Relaxed crystal structures

LaPtGa2 (Cmcm), relaxed in r2SCAN:
{"group": "Cmcm", "cell": {"a": 4.457, "b": 16.279, "c": 9.236}, "sites": [["La", "4a", 0, 0, 0], ["La", "4c", 0, 0.2008, 0.25], ["Pt", "8f", 0, 0.3541, 0.5072], ["Ga", "4c", 0, 0.4074, 0.25], ["Ga", "4c", 0, 0.565, 0.25], ["Ga", "8f", 0, 0.1948, 0.6031]]}

La2Pt3Sn5 (Cmc21), relaxed in r2SCAN:
{"group": "Cmc2_1", "cell": {"a": 4.633, "b": 26.778, "c": 7.433}, "sites": [["La", "4a", 0, 0.0238, 0], ["La", "4a", 0, 0.3276, 0.0124], ["Pt", "4a", 0, 0.1059, 0.7407], ["Pt", "4a", 0, 0.2778, 0.5341], ["Pt", "4a", 0, 0.4473, 0.7824], ["Sn", "4a", 0, 0.0971, 0.3692], ["Sn", "4a", 0, 0.2045, 0.8177], ["Sn", "4a", 0, 0.2114, 0.2355], ["Sn", "4a", 0, 0.3793, 0.4917], ["Sn", "4a", 0, 0.4508, 0.1621]]}

La2Pt3Sn5 (Ibam), relaxed in r2SCAN:
{"group": "Ibam", "cell": {"a": 10.938, "b": 12.802, "c": 6.753}, "sites": [["La", "8j", 0.2695, 0.3611, 0], ["Pt", "8j", 0.1094, 0.1368, 0], ["Pt", "4b", 0.5, 0, 0.25], ["Sn", "8j", 0.3423, 0.0948, 0], ["Sn", "8g", 0, 0.2693, 0.25], ["Sn", "4a", 0, 0, 0.25]]}

Sc4Pt2GeAs (Pm), relaxed in r2SCAN:
{"group": "Pm", "cell": {"a": 5.432, "b": 4.082, "c": 7.38, "beta": 110.6}, "sites": [["Sc", "1a", 0.2041, 0, 0.4401], ["Sc", "1b", 0.7873, 0.5, 0.5587], ["Sc", "1a", 0.2199, 0, 0.9099], ["Sc", "1b", 0.7693, 0.5, 0.08], ["Pt", "1a", 0.6612, 0, 0.2887], ["Pt", "1b", 0.337, 0.5, 0.7076], ["Ge", "1a", 0.6762, 0, 0.7905], ["As", "1b", 0.3078, 0.5, 0.2011]]}

Lu2PtSi2 (C2/m), relaxed in r2SCAN:
{"group": "C2/m", "cell": {"a": 10.111, "b": 4.207, "c": 9.929, "beta": 117.64}, "sites": [["Lu", "4i", 0.0063, 0, 0.3239], ["Lu", "4i", 0.1878, 0, 0.1054], ["Pt", "4i", 0.2718, 0, 0.6567], ["Si", "4i", 0.3619, 0, 0.4426], ["Si", "4i", 0.4815, 0, 0.1133]]}

Y4Pt2GeAs (Pm), relaxed in r2SCAN:
{"group": "Pm", "cell": {"a": 5.776, "b": 4.261, "c": 7.896, "beta": 110.44}, "sites": [["Y", "1a", 0.217, 0, 0.442], ["Y", "1b", 0.7816, 0.5, 0.5604], ["Y", "1a", 0.2235, 0, 0.9147], ["Y", "1b", 0.7714, 0.5, 0.0801], ["Pt", "1a", 0.6703, 0, 0.2921], ["Pt", "1b", 0.3385, 0.5, 0.7095], ["Ge", "1a", 0.6722, 0, 0.793], ["As", "1b", 0.3161, 0.5, 0.2029]]}
